Relaxed structures: R-3m Cs2O(0001) on Fd-3m C(111)

1 cell of Cs2O(0001) on 3 of C(111), with [11-20] along [1-21]; the film is strained by +4.9% and +4.9% in the plane and −5.4% along its normal. The learned potential PET-MAD placed the film on the substrate, for up to three pairs of terminations. DFT then relaxed up to 6 Å on each side of the interface, with the rest of the substrate held and the rest of the film rigid, and the same atoms of each slab alone.

The interface (42 C, 6 Cs, 3 H and 3 O atoms), relaxed in r2SCAN+rVV10:
54
Lattice="0 4.3586 0 -3.7747 -2.1793 0 0 0 46.08" pbc="T T F"
H -3.773 0.726 7.132
H -1.257 0.726 7.132
H -2.515 2.905 7.132
C -3.774 0.726 8.232
C -1.258 0.726 8.232
C -2.516 2.905 8.232
C -3.774 -0.727 8.716
C -2.516 1.452 8.716
C -1.258 3.632 8.716
C -2.516 1.452 10.258
C 0 1.452 10.258
C -1.258 3.632 10.258
C -2.516 0 10.77
C -3.774 2.179 10.77
C -1.258 2.179 10.77
C -2.516 0 12.308
C 0 0 12.308
C -1.258 2.179 12.308
C -2.516 -1.453 12.821
C -1.258 0.726 12.821
C 0 2.906 12.821
C -2.516 -1.453 14.363
C -1.258 0.726 14.363
C 0 2.906 14.363
C -1.258 -0.726 14.876
C -2.516 1.453 14.876
C 0 1.453 14.876
C -1.258 -0.726 16.417
C -2.516 1.453 16.417
C 0 1.453 16.417
C -2.516 0 16.931
C 0 0 16.931
C -1.258 2.179 16.931
C -3.774 -2.176 18.487
C -2.519 0.001 18.487
C -1.257 2.182 18.487
C -2.515 -1.452 18.967
C -1.26 0.728 18.977
C 0 2.909 18.971
C -1.251 0.731 20.65
C -2.509 2.908 20.604
C -3.769 0.73 20.669
C -3.763 -0.725 20.95
C -1.253 3.635 20.948
C -2.509 1.457 20.954
Cs -1.237 0.72 23.764
O -2.491 2.914 25.436
Cs -3.748 0.737 26.669
Cs -2.497 -1.441 29.72
O -3.755 0.738 31.155
Cs -1.239 0.738 32.59
Cs -3.751 0.742 35.758
O -1.239 0.754 37.129
Cs -2.497 -1.435 38.615

The slab of Fd-3m C(111) alone (42 C and 3 H atoms), relaxed in r2SCAN+rVV10:
45
Lattice="0 4.3586 0 -3.7747 -2.1793 0 0 0 28" pbc="T T F"
H -3.773 0.726 7.023
H -1.257 0.726 7.023
H -2.515 2.905 7.023
C -3.774 0.726 8.123
C -1.258 0.726 8.123
C -2.516 2.905 8.123
C -3.774 -0.727 8.607
C -2.516 1.452 8.607
C -1.258 3.632 8.607
C -2.516 1.452 10.149
C 0 1.452 10.149
C -1.258 3.632 10.149
C -2.516 0 10.662
C -3.774 2.179 10.662
C -1.258 2.179 10.662
C -2.516 0 12.199
C 0 0 12.199
C -1.258 2.179 12.199
C -2.516 -1.453 12.713
C -1.258 0.726 12.713
C 0 2.906 12.713
C -2.516 -1.453 14.254
C -1.258 0.726 14.254
C 0 2.906 14.254
C -1.258 -0.726 14.768
C -2.516 1.453 14.768
C 0 1.453 14.768
C -1.258 -0.726 16.309
C -2.516 1.453 16.309
C 0 1.453 16.309
C -2.516 0 16.822
C 0 0 16.822
C -1.258 2.179 16.822
C -2.518 -0.001 18.382
C -0.001 0.001 18.379
C -1.26 2.181 18.381
C -2.518 -1.454 18.861
C -1.259 0.727 18.858
C 0 2.908 18.869
C -3.755 0.717 20.55
C -1.238 0.718 20.549
C -2.497 2.899 20.548
C -3.753 -0.736 20.819
C -2.494 1.445 20.813
C -1.238 3.622 20.817

The strained slab of R-3m Cs2O(0001) alone (6 Cs and 3 O atoms), relaxed in r2SCAN+rVV10:
9
Lattice="0 4.3586 0 -3.7747 -2.1793 0 0 0 28" pbc="T T F"
Cs -1.275 0.76 6.565
O -2.532 -1.419 7.993
Cs -0.014 2.939 9.401
Cs -2.525 -1.433 12.543
O -0.008 2.925 13.978
Cs -1.266 0.746 15.413
Cs -0.004 2.929 18.581
O -1.266 0.762 19.952
Cs -2.524 -1.427 21.438
